Relaxed structures from a DFT study of these cases:
- Sb on Co's site in CoSi (P213)
- Sb on Si's site in CoSi (P213)

They can include metastable forms and reference structures, such as a clean host or a free molecule. Learned potentials proposed many of the starting structures, and made any amorphous part.

A periodic cell (Co107SbSi108), relaxed in r2SCAN:
216
Lattice="13.1487 0 0 0 13.1487 0 0 0 13.1487" pbc="T T T"
Co 5.075 0.642 0.61
Co 9.368 0.656 0.616
Co 5.035 5.036 0.643
Co 9.409 5.022 0.635
Co 0.61 5.075 0.642
Co 5.032 9.402 0.636
Co 9.399 9.4 0.641
Sb 0.675 0.675 0.675
Si 5.912 2.898 0.68
Si 10.269 2.885 0.655
Si 1.655 3.156 0.679
Si 1.51 7.26 0.687
Si 5.903 7.262 0.684
Si 10.27 7.258 0.684
Co 0.616 9.368 0.656
Si 1.581 11.385 0.732
Si 5.903 11.629 0.68
Si 10.239 11.637 0.673
Si 7.26 0.687 1.51
Co 8.129 2.838 1.549
Co 3.774 2.875 1.55
Si 2.91 5.122 1.548
Si 7.267 5.074 1.506
Si 11.629 5.078 1.503
Si 2.912 9.405 1.518
Si 7.259 9.446 1.507
Si 11.627 9.445 1.516
Co 12.515 11.668 1.513
Si 11.385 0.732 1.581
Co 12.586 2.759 1.553
Co 3.757 7.225 1.552
Co 8.129 7.215 1.551
Co 12.501 7.215 1.559
Co 3.755 11.582 1.553
Co 8.114 11.595 1.552
Si 3.156 0.679 1.655
Co 10.328 3.735 2.813
Co 5.944 3.754 2.839
Co 1.549 8.129 2.838
Co 5.937 8.126 2.835
Co 10.313 8.121 2.835
Co 5.929 12.514 2.83
Co 1.553 12.586 2.759
Si 5.122 1.548 2.91
Si 9.405 1.518 2.912
Co 1.55 3.774 2.875
Si 0.68 5.912 2.898
Si 5.083 5.901 2.887
Si 9.448 5.887 2.875
Si 0.655 10.269 2.885
Si 5.075 10.267 2.881
Si 9.436 10.257 2.877
Co 10.273 12.473 2.864
Si 0.679 1.655 3.156
Si 3.715 3.715 3.715
Si 8.083 3.708 3.702
Si 12.439 3.736 3.715
Co 7.22 5.935 3.746
Co 11.591 5.936 3.741
Si 3.702 8.083 3.708
Si 8.08 8.078 3.7
Si 12.456 8.082 3.703
Co 2.813 10.328 3.735
Co 7.209 10.312 3.746
Co 11.597 10.321 3.73
Si 3.715 12.439 3.736
Si 8.065 12.454 3.71
Si 12.45 12.469 3.704
Co 2.875 1.55 3.774
Co 7.225 1.552 3.757
Co 11.582 1.553 3.755
Co 2.839 5.944 3.754
Co 5.036 0.643 5.035
Co 9.402 0.636 5.032
Co 0.643 5.035 5.036
Co 5.031 5.031 5.031
Co 9.408 5.023 5.021
Co 0.635 9.409 5.022
Co 5.021 9.408 5.023
Co 9.404 9.402 5.023
Co 0.642 0.61 5.075
Si 1.548 2.91 5.122
Si 5.901 2.887 5.083
Si 10.267 2.881 5.075
Si 1.506 7.267 5.074
Si 5.894 7.263 5.072
Si 10.268 7.258 5.07
Si 1.503 11.629 5.078
Si 5.893 11.639 5.076
Si 10.262 11.629 5.079
Si 2.898 0.68 5.912
Si 7.262 0.684 5.903
Si 11.629 0.68 5.903
Co 3.754 2.839 5.944
Co 8.126 2.835 5.937
Co 12.514 2.83 5.929
Si 2.887 5.083 5.901
Si 7.263 5.072 5.894
Si 11.639 5.076 5.893
Co 3.746 7.22 5.935
Co 8.126 7.215 5.934
Co 12.506 7.218 5.931
Si 2.875 9.448 5.887
Si 7.259 9.447 5.89
Si 11.636 9.447 5.885
Co 3.741 11.591 5.936
Co 8.119 11.594 5.939
Co 12.501 11.59 5.928
Co 5.935 3.746 7.22
Co 10.312 3.746 7.209
Co 1.552 3.757 7.225
Co 1.551 8.129 7.215
Co 5.934 8.126 7.215
Co 10.314 8.125 7.211
Co 1.559 12.501 7.215
Co 5.931 12.506 7.218
Co 10.307 12.504 7.213
Si 0.687 1.51 7.26
Si 5.074 1.506 7.267
Si 9.446 1.507 7.259
Si 0.684 5.903 7.262
Si 5.072 5.894 7.263
Si 9.447 5.89 7.259
Si 0.684 10.27 7.258
Si 5.07 10.268 7.258
Si 9.442 10.264 7.256
Co 2.838 1.549 8.129
Co 7.215 1.551 8.129
Co 11.595 1.552 8.114
Si 3.708 3.702 8.083
Si 8.078 3.7 8.08
Si 12.454 3.71 8.065
Co 2.835 5.937 8.126
Co 7.215 5.934 8.126
Co 11.594 5.939 8.119
Si 3.7 8.08 8.078
Si 8.078 8.078 8.078
Si 12.46 8.08 8.073
Co 2.835 10.313 8.121
Co 7.211 10.314 8.125
Co 11.592 10.311 8.116
Si 3.703 12.456 8.082
Si 8.073 12.46 8.08
Si 12.454 12.454 8.062
Co 0.656 0.616 9.368
Co 5.022 0.635 9.409
Co 9.4 0.641 9.399
Si 1.518 2.912 9.405
Si 5.887 2.875 9.448
Si 10.257 2.877 9.436
Co 0.636 5.032 9.402
Co 5.023 5.021 9.408
Co 9.402 5.023 9.404
Si 1.507 7.259 9.446
Si 5.89 7.259 9.447
Si 10.264 7.256 9.442
Co 0.641 9.399 9.4
Co 5.023 9.404 9.402
Co 9.401 9.401 9.401
Si 1.516 11.627 9.445
Si 5.885 11.636 9.447
Si 10.253 11.632 9.429
Si 11.637 0.673 10.239
Si 2.885 0.655 10.269
Si 7.258 0.684 10.27
Co 3.735 2.813 10.328
Co 8.121 2.835 10.313
Co 12.473 2.864 10.273
Si 2.881 5.075 10.267
Si 7.258 5.07 10.268
Si 11.629 5.079 10.262
Co 3.746 7.209 10.312
Co 8.125 7.211 10.314
Co 12.504 7.213 10.307
Si 2.877 9.436 10.257
Si 7.256 9.442 10.264
Si 11.632 9.429 10.253
Co 3.73 11.597 10.321
Co 8.116 11.592 10.311
Co 12.513 11.566 10.276
Si 0.732 1.581 11.385
Si 5.078 1.503 11.629
Si 9.445 1.516 11.627
Co 5.936 3.741 11.591
Co 10.321 3.73 11.597
Co 1.553 3.755 11.582
Si 0.68 5.903 11.629
Si 5.076 5.893 11.639
Si 9.447 5.885 11.636
Co 1.552 8.114 11.595
Co 5.939 8.119 11.594
Co 10.311 8.116 11.592
Si 0.673 10.239 11.637
Si 5.079 10.262 11.629
Si 9.429 10.253 11.632
Co 5.928 12.501 11.59
Co 10.276 12.513 11.566
Co 1.513 12.515 11.668
Si 12.346 12.346 12.346
Si 3.736 3.715 12.439
Co 11.668 1.513 12.515
Co 7.215 1.559 12.501
Si 8.082 3.703 12.456
Si 12.469 3.704 12.45
Co 2.83 5.929 12.514
Co 7.218 5.931 12.506
Co 11.59 5.928 12.501
Si 3.71 8.065 12.454
Si 8.08 8.073 12.46
Si 12.454 8.062 12.454
Co 2.864 10.273 12.473
Co 7.213 10.307 12.504
Co 11.566 10.276 12.513
Si 3.704 12.45 12.469
Si 8.062 12.454 12.454
Co 2.759 1.553 12.586

A periodic cell (Co108SbSi107), relaxed in r2SCAN:
216
Lattice="13.1487 0 0 0 13.1487 0 0 0 13.1487" pbc="T T T"
Co 0.629 0.629 0.629
Co 5.031 0.621 0.622
Co 9.405 0.636 0.634
Co 0.622 5.031 0.621
Co 5.015 5.025 0.643
Co 9.408 5.024 0.636
Co 0.634 9.405 0.636
Co 5.022 9.404 0.637
Co 9.406 9.405 0.637
Si 1.483 2.867 0.654
Si 5.902 2.876 0.669
Si 10.271 2.876 0.68
Si 1.497 7.268 0.677
Si 5.892 7.267 0.68
Si 10.272 7.262 0.684
Si 1.5 11.634 0.679
Si 5.893 11.632 0.68
Si 10.272 11.641 0.683
Si 2.83 5.095 1.441
Si 2.867 0.654 1.483
Si 7.268 0.677 1.497
Si 11.634 0.679 1.5
Co 3.744 2.78 1.462
Co 8.136 2.822 1.548
Co 12.494 2.822 1.539
Si 7.276 5.078 1.498
Si 11.637 5.07 1.503
Co 12.504 7.217 1.549
Si 2.875 9.452 1.502
Si 7.265 9.455 1.503
Si 11.64 9.452 1.504
Co 3.744 11.588 1.547
Co 8.131 11.593 1.55
Co 12.505 11.593 1.55
Co 3.741 7.214 1.553
Co 8.132 7.218 1.553
Si 5.095 1.441 2.83
Co 1.462 3.744 2.78
Co 6.004 3.745 2.805
Co 10.317 3.745 2.829
Co 1.548 8.136 2.822
Co 5.949 8.142 2.831
Co 10.32 8.129 2.83
Co 1.539 12.494 2.822
Co 5.948 12.487 2.826
Co 10.316 12.507 2.829
Si 0.654 1.483 2.867
Si 9.452 1.502 2.875
Si 0.669 5.902 2.876
Si 5.128 5.949 2.866
Si 9.456 5.893 2.877
Si 0.68 10.271 2.876
Si 5.071 10.273 2.876
Si 9.453 10.272 2.877
Co 2.78 1.462 3.744
Co 11.588 1.547 3.744
Co 7.214 1.553 3.741
Sb 3.696 3.696 3.696
Si 8.102 3.696 3.703
Si 12.445 3.696 3.7
Co 11.596 5.938 3.747
Co 2.805 6.004 3.745
Si 3.703 8.102 3.696
Si 8.091 8.088 3.7
Si 12.461 8.084 3.697
Co 2.829 10.317 3.745
Co 7.218 10.319 3.748
Co 11.593 10.316 3.745
Si 3.7 12.445 3.696
Si 8.086 12.46 3.697
Si 12.455 12.456 3.696
Co 7.236 5.948 3.752
Co 0.621 0.622 5.031
Co 5.025 0.643 5.015
Co 9.404 0.637 5.022
Co 0.643 5.015 5.025
Co 9.411 5.024 5.028
Co 0.636 9.408 5.024
Co 5.028 9.411 5.024
Co 9.409 9.408 5.024
Si 1.441 2.83 5.095
Si 5.949 2.866 5.128
Si 10.273 2.876 5.071
Co 5.084 5.084 5.084
Si 1.498 7.276 5.078
Si 5.909 7.282 5.081
Si 10.276 7.264 5.07
Si 1.503 11.637 5.07
Si 5.892 11.644 5.07
Si 10.272 11.642 5.07
Si 2.876 0.669 5.902
Si 7.267 0.68 5.892
Si 11.632 0.68 5.893
Co 8.142 2.831 5.949
Co 12.487 2.826 5.948
Si 2.866 5.128 5.949
Si 7.282 5.081 5.909
Si 11.644 5.07 5.892
Co 3.752 7.236 5.948
Co 8.14 7.224 5.943
Co 12.51 7.214 5.938
Si 2.877 9.456 5.893
Si 7.266 9.457 5.894
Si 11.642 9.453 5.891
Co 3.747 11.596 5.938
Co 8.13 11.598 5.937
Co 12.507 11.594 5.938
Co 3.745 2.805 6.004
Co 1.553 3.741 7.214
Co 10.319 3.748 7.218
Co 5.948 3.752 7.236
Co 1.553 8.132 7.218
Co 5.943 8.14 7.224
Co 10.322 8.13 7.216
Co 1.549 12.504 7.217
Co 5.938 12.51 7.214
Co 10.316 12.507 7.216
Si 0.677 1.497 7.268
Si 5.078 1.498 7.276
Si 9.455 1.503 7.265
Si 0.68 5.892 7.267
Si 5.081 5.909 7.282
Si 9.457 5.894 7.266
Si 0.684 10.272 7.262
Si 5.07 10.276 7.264
Si 9.452 10.273 7.262
Co 2.822 1.548 8.136
Co 11.593 1.55 8.131
Co 7.218 1.553 8.132
Si 3.696 3.703 8.102
Si 8.088 3.7 8.091
Si 12.46 3.697 8.086
Co 2.831 5.949 8.142
Co 7.224 5.943 8.14
Co 11.598 5.937 8.13
Si 3.7 8.091 8.088
Si 8.086 8.086 8.086
Si 12.463 8.083 8.082
Co 2.83 10.32 8.129
Co 7.216 10.322 8.13
Co 11.595 10.318 8.128
Si 3.697 12.461 8.084
Si 8.082 12.463 8.083
Si 12.46 12.46 8.082
Co 0.636 0.634 9.405
Co 5.024 0.636 9.408
Co 9.405 0.637 9.406
Co 0.637 5.022 9.404
Co 5.024 5.028 9.411
Co 9.408 5.024 9.409
Co 0.637 9.406 9.405
Co 5.024 9.409 9.408
Co 9.406 9.406 9.406
Si 1.502 2.875 9.452
Si 5.893 2.877 9.456
Si 10.272 2.877 9.453
Si 1.503 7.265 9.455
Si 5.894 7.266 9.457
Si 10.273 7.262 9.452
Si 1.504 11.64 9.452
Si 5.891 11.642 9.453
Si 10.272 11.642 9.452
Si 2.876 0.68 10.271
Si 7.262 0.684 10.272
Si 11.641 0.683 10.272
Co 3.745 2.829 10.317
Co 8.129 2.83 10.32
Co 12.507 2.829 10.316
Si 2.876 5.071 10.273
Si 7.264 5.07 10.276
Si 11.642 5.07 10.272
Co 3.748 7.218 10.319
Co 8.13 7.216 10.322
Co 12.507 7.216 10.316
Si 2.877 9.453 10.272
Si 7.262 9.452 10.273
Si 11.642 9.452 10.272
Co 3.745 11.593 10.316
Co 8.128 11.595 10.318
Co 12.508 11.595 10.317
Si 0.679 1.5 11.634
Si 5.07 1.503 11.637
Si 9.452 1.504 11.64
Co 1.547 3.744 11.588
Co 5.938 3.747 11.596
Co 10.316 3.745 11.593
Si 0.68 5.893 11.632
Si 5.07 5.892 11.644
Si 9.453 5.891 11.642
Co 1.55 8.131 11.593
Co 5.937 8.13 11.598
Co 10.318 8.128 11.595
Si 0.683 10.272 11.641
Si 5.07 10.272 11.642
Si 9.452 10.272 11.642
Co 1.55 12.505 11.593
Co 5.938 12.507 11.594
Co 10.317 12.508 11.595
Si 3.696 3.7 12.445
Co 2.822 1.539 12.494
Co 7.217 1.549 12.504
Co 11.593 1.55 12.505
Si 8.084 3.697 12.461
Si 12.456 3.696 12.455
Co 2.826 5.948 12.487
Co 7.214 5.938 12.51
Co 11.594 5.938 12.507
Si 3.697 8.086 12.46
Si 8.083 8.082 12.463
Si 12.46 8.082 12.46
Co 2.829 10.316 12.507
Co 7.216 10.316 12.507
Co 11.595 10.317 12.508
Si 3.696 12.455 12.456
Si 8.082 12.46 12.46
Si 12.459 12.459 12.459
